Relaxed crystal structures

AuSbTe (P213), relaxed in r2SCAN+rVV10:
{"group": "P2_13", "cell": {"a": 6.823}, "sites": [["Au", "4a", -0.01, -0.01, -0.01], ["Sb", "4a", 0.379, 0.379, 0.379], ["Te", "4a", 0.62, 0.62, 0.62]]}

HgTe2 (Pa-3), no spin, relaxed in r2SCAN+rVV10:
{"group": "Pa-3", "cell": {"a": 7.237}, "sites": [["Hg", "4a", 0, 0, 0], ["Te", "8c", 0.3906, 0.3906, 0.3906]]}

CuScTe2 (P3m1), relaxed in r2SCAN+rVV10:
{"group": "P3m1", "cell": {"a": 4.19, "c": 6.725}, "sites": [["Sc", "1a", 0, 0, 0], ["Te", "1b", "1/3", "2/3", 0.2352], ["Te", "1c", "2/3", "1/3", 0.737], ["Cu", "1b", "1/3", "2/3", 0.6153]]}

SrCuTeF (P4/nmm), relaxed in r2SCAN+rVV10:
{"group": "P4/nmm", "origin": 2, "cell": {"a": 4.222, "c": 9.106}, "sites": [["Sr", "2c", 0.25, 0.25, 0.1464], ["Cu", "2b", 0.75, 0.25, 0.5], ["Te", "2c", 0.25, 0.25, 0.6751], ["F", "2a", 0.75, 0.25, 0]]}

AgScTe2 (R-3m), relaxed in r2SCAN+rVV10:
{"group": "R-3m", "cell": {"a": 4.188, "c": 20.862}, "sites": [["Ag", "3a", 0, 0, 0], ["Sc", "3b", 0, 0, 0.5], ["Te", "6c", 0, 0, 0.2471]]}

AgScTe2 (P-3m1), relaxed in r2SCAN+rVV10:
{"group": "P-3m1", "cell": {"a": 4.185, "c": 6.858}, "sites": [["Ag", "1a", 0, 0, 0], ["Sc", "1b", 0, 0, 0.5], ["Te", "2d", "1/3", "2/3", 0.2563]]}

AuScTe2 (P-3m1), relaxed in r2SCAN+rVV10:
{"group": "P-3m1", "cell": {"a": 4.217, "c": 6.624}, "sites": [["Au", "1a", 0, 0, 0], ["Sc", "1b", 0, 0, 0.5], ["Te", "2d", "1/3", "2/3", 0.2505]]}

AuScTe2 (R-3m), no spin, relaxed in r2SCAN+rVV10:
{"group": "R-3m", "cell": {"a": 4.211, "c": 24.925}, "sites": [["Au", "3a", 0, 0, 0], ["Sc", "3b", 0, 0, 0.5], ["Te", "6c", 0, 0, 0.1027]]}

CuScTe2 (P-3m1), no spin, relaxed in r2SCAN+rVV10:
{"group": "P-3m1", "cell": {"a": 4.08, "c": 6.487}, "sites": [["Cu", "1a", 0, 0, 0], ["Sc", "1b", 0, 0, 0.5], ["Te", "2d", "1/3", "2/3", 0.2343]]}

AgScTeSe (P3m1), relaxed in r2SCAN+rVV10:
{"group": "P3m1", "cell": {"a": 4.026, "c": 6.759}, "sites": [["Ag", "1a", 0, 0, 0], ["Sc", "1a", 0, 0, 0.5267], ["Te", "1b", "1/3", "2/3", 0.266], ["Se", "1c", "2/3", "1/3", 0.7411]]}

AgSc2AsTe2 (R-3m), relaxed in r2SCAN+rVV10:
{"group": "R-3m", "cell": {"a": 4.046, "c": 30.343}, "sites": [["Ag", "3a", 0, 0, 0], ["Sc", "6c", 0, 0, 0.1169], ["Te", "6c", 0, 0, 0.2736], ["As", "3b", 0, 0, 0.5]]}

Lu2AgAsTe2 (R-3m), relaxed in r2SCAN+rVV10:
{"group": "R-3m", "cell": {"a": 4.155, "c": 30.852}, "sites": [["Ag", "3a", 0, 0, 0], ["Lu", "6c", 0, 0, 0.1153], ["Te", "6c", 0, 0, 0.2761], ["As", "3b", 0, 0, 0.5]]}

Ag2Sc3AsTe4 (R-3m), relaxed in r2SCAN+rVV10:
{"group": "R-3m", "cell": {"a": 4.096, "c": 51.015}, "sites": [["Sc", "3a", 0, 0, 0], ["Ag", "6c", 0, 0, 0.0687], ["Sc", "6c", 0, 0, 0.1373], ["Te", "6c", 0, 0, 0.3667], ["Te", "6c", 0, 0, 0.2297], ["As", "3b", 0, 0, 0.5]]}

Ag2Sc3AsTe4 (R-3m), relaxed in r2SCAN:
{"group": "R-3m", "cell": {"a": 4.116, "c": 51.35}, "sites": [["Sc", "3a", 0, 0, 0], ["Ag", "6c", 0, 0, 0.0688], ["Sc", "6c", 0, 0, 0.1374], ["Te", "6c", 0, 0, 0.3666], ["Te", "6c", 0, 0, 0.2294], ["As", "3b", 0, 0, 0.5]]}

Ag2Sc3AsTe4 (R-3m), relaxed in r2SCAN+rVV10:
{"group": "R-3m", "cell": {"a": 4.092, "c": 55.019}, "sites": [["Sc", "3a", 0, 0, 0], ["Ag", "6c", 0, 0, 0.0605], ["Sc", "6c", 0, 0, 0.1941], ["Te", "6c", 0, 0, 0.3021], ["Te", "6c", 0, 0, 0.1088], ["As", "3b", 0, 0, 0.5]]}

Ag2Sc3AsTe4 (R-3m), relaxed in r2SCAN+rVV10:
{"group": "R-3m", "cell": {"a": 4.097, "c": 102.018}, "sites": [["Sc", "3a", 0, 0, 0], ["Sc", "3b", 0, 0, 0.5], ["Sc", "6c", 0, 0, 0.0686], ["Sc", "6c", 0, 0, 0.1373], ["Ag", "6c", 0, 0, 0.0343], ["Ag", "6c", 0, 0, 0.1031], ["Te", "6c", 0, 0, 0.3166], ["Te", "6c", 0, 0, 0.3852], ["Te", "6c", 0, 0, 0.248], ["Te", "6c", 0, 0, 0.4538], ["As", "6c", 0, 0, 0.1815]]}
